Relaxed crystal structures

As2Te (P-3m1), relaxed in r2SCAN+rVV10:
{"group": "P-3m1", "cell": {"a": 3.925, "c": 16.829}, "sites": [["As", "2c", 0, 0, 0.3639], ["As", "2d", "1/3", "2/3", 0.1129], ["As", "2d", "1/3", "2/3", 0.4371], ["Te", "1a", 0, 0, 0], ["Te", "2d", "1/3", "2/3", 0.7901]]}

Ba3Pt2Te (P63/mmc), relaxed in r2SCAN+rVV10:
{"group": "P6_3/mmc", "cell": {"a": 4.691, "c": 22.259}, "sites": [["Te", "2a", 0, 0, 0], ["Ba", "2b", 0, 0, 0.25], ["Ba", "4f", "1/3", "2/3", 0.0954], ["Pt", "4f", "1/3", "2/3", 0.6805]]}

Ba3Pd2Te (Cmmm), relaxed in r2SCAN+rVV10:
{"group": "Cmmm", "cell": {"a": 4.874, "b": 19.663, "c": 4.55}, "sites": [["Ba", "2a", 0, 0, 0], ["Te", "2c", 0.5, 0, 0.5], ["Ba", "4j", 0, 0.3264, 0.5], ["Pd", "4i", 0, 0.209, 0]]}

Ba3Pd2Te (Pmmn), relaxed in r2SCAN+rVV10:
{"group": "Pmmn", "origin": 2, "cell": {"a": 4.878, "b": 4.624, "c": 18.572}, "sites": [["Ba", "2a", 0.25, 0.25, 0.0661], ["Pd", "2a", 0.25, 0.25, 0.8904], ["Pd", "2b", 0.25, 0.75, 0.1888], ["Ba", "2b", 0.25, 0.75, 0.77], ["Te", "2b", 0.25, 0.75, 0.5854], ["Ba", "2b", 0.25, 0.75, 0.3958]]}

KRhTe (P4/nmm), relaxed in r2SCAN+rVV10:
{"group": "P4/nmm", "origin": 2, "cell": {"a": 4.379, "c": 8.231}, "sites": [["Rh", "2a", 0.75, 0.25, 0], ["Te", "2c", 0.25, 0.25, 0.1803], ["K", "2c", 0.25, 0.25, 0.6584]]}

KLa3Pd2Te3 (P-3m1), relaxed in r2SCAN+rVV10:
{"group": "P-3m1", "cell": {"a": 4.579, "c": 31.646}, "sites": [["Te", "1a", 0, 0, 0], ["La", "2d", "1/3", "2/3", 0.0656], ["Pd", "2c", 0, 0, 0.1171], ["Pd", "2d", "1/3", "2/3", 0.8775], ["La", "2d", "1/3", "2/3", 0.1797], ["Te", "2d", "1/3", "2/3", 0.762], ["K", "2c", 0, 0, 0.3096], ["Te", "2d", "1/3", "2/3", 0.3822], ["La", "2d", "1/3", "2/3", 0.5606], ["Te", "1b", 0, 0, 0.5]]}

CsLa3Pd2Te3 (P-3m1), relaxed in r2SCAN+rVV10:
{"group": "P-3m1", "cell": {"a": 4.59, "c": 33.25}, "sites": [["Te", "1a", 0, 0, 0], ["La", "2d", "1/3", "2/3", 0.0623], ["Pd", "2c", 0, 0, 0.1112], ["Pd", "2d", "1/3", "2/3", 0.8838], ["La", "2d", "1/3", "2/3", 0.1706], ["Te", "2d", "1/3", "2/3", 0.7742], ["Cs", "2c", 0, 0, 0.3066], ["Te", "2d", "1/3", "2/3", 0.3883], ["La", "2d", "1/3", "2/3", 0.5575], ["Te", "1b", 0, 0, 0.5]]}

KLa3PdPtTe3 (P-3m1), relaxed in r2SCAN+rVV10:
{"group": "P-3m1", "cell": {"a": 4.562, "c": 31.931}, "sites": [["Te", "1a", 0, 0, 0], ["La", "2d", "1/3", "2/3", 0.0662], ["Pt", "2c", 0, 0, 0.1235], ["Pd", "2d", "1/3", "2/3", 0.8841], ["La", "2d", "1/3", "2/3", 0.1809], ["Te", "2d", "1/3", "2/3", 0.7606], ["K", "2c", 0, 0, 0.3101], ["Te", "2d", "1/3", "2/3", 0.3828], ["La", "2d", "1/3", "2/3", 0.5604], ["Te", "1b", 0, 0, 0.5]]}

KLa3NiPtTe3 (P-3m1), relaxed in r2SCAN+rVV10:
{"group": "P-3m1", "cell": {"a": 4.432, "c": 32.675}, "sites": [["Te", "1a", 0, 0, 0], ["La", "2d", "1/3", "2/3", 0.066], ["Pt", "2c", 0, 0, 0.1216], ["Ni", "2d", "1/3", "2/3", 0.8824], ["La", "2d", "1/3", "2/3", 0.1798], ["Te", "2d", "1/3", "2/3", 0.7611], ["K", "2c", 0, 0, 0.3096], ["Te", "2d", "1/3", "2/3", 0.3817], ["La", "2d", "1/3", "2/3", 0.5607], ["Te", "1b", 0, 0, 0.5]]}

KLa3NiPtTe3 (P-3m1), relaxed in r2SCAN+D4:
{"group": "P-3m1", "cell": {"a": 4.443, "c": 32.759}, "sites": [["Te", "1a", 0, 0, 0], ["La", "2d", "1/3", "2/3", 0.0659], ["Pt", "2c", 0, 0, 0.1214], ["Ni", "2d", "1/3", "2/3", 0.8828], ["La", "2d", "1/3", "2/3", 0.1796], ["Te", "2d", "1/3", "2/3", 0.7614], ["K", "2c", 0, 0, 0.3093], ["Te", "2d", "1/3", "2/3", 0.382], ["La", "2d", "1/3", "2/3", 0.5607], ["Te", "1b", 0, 0, 0.5]]}

KLa3NiPtTe3 (R-3m), relaxed in r2SCAN+D4:
{"group": "R-3m", "cell": {"a": 4.431, "c": 98.777}, "sites": [["La", "3a", 0, 0, 0], ["Te", "6c", 0, 0, 0.3532], ["La", "6c", 0, 0, 0.7086], ["Ni", "6c", 0, 0, 0.3924], ["Pt", "6c", 0, 0, 0.0601], ["La", "6c", 0, 0, 0.7467], ["Te", "6c", 0, 0, 0.433], ["K", "6c", 0, 0, 0.1235], ["Te", "6c", 0, 0, 0.814], ["La", "3b", 0, 0, 0.5]]}

KLa7Pt2Rh2Te6 (P-3m1), relaxed in r2SCAN+D4:
{"group": "P-3m1", "cell": {"a": 4.422, "c": 32.789}, "sites": [["La", "1a", 0, 0, 0], ["Te", "2d", "1/3", "2/3", 0.0601], ["La", "2d", "1/3", "2/3", 0.8743], ["Rh", "2d", "1/3", "2/3", 0.185], ["Pt", "2c", 0, 0, 0.1842], ["La", "2d", "1/3", "2/3", 0.7559], ["Te", "2c", 0, 0, 0.3097], ["La", "2d", "1/3", "2/3", 0.3706], ["Te", "2d", "1/3", "2/3", 0.5716], ["K", "1b", 0, 0, 0.5]]}

KLa7Pt2Rh2Te6 (P-3m1), relaxed in r2SCAN+rVV10:
{"group": "P-3m1", "cell": {"a": 4.423, "c": 32.452}, "sites": [["La", "1a", 0, 0, 0], ["Te", "2d", "1/3", "2/3", 0.06], ["La", "2d", "1/3", "2/3", 0.8802], ["Te", "2c", 0, 0, 0.1809], ["La", "2d", "1/3", "2/3", 0.2469], ["Pt", "2c", 0, 0, 0.3054], ["Rh", "2d", "1/3", "2/3", 0.6962], ["La", "2d", "1/3", "2/3", 0.3681], ["Te", "2d", "1/3", "2/3", 0.5723], ["K", "1b", 0, 0, 0.5]]}
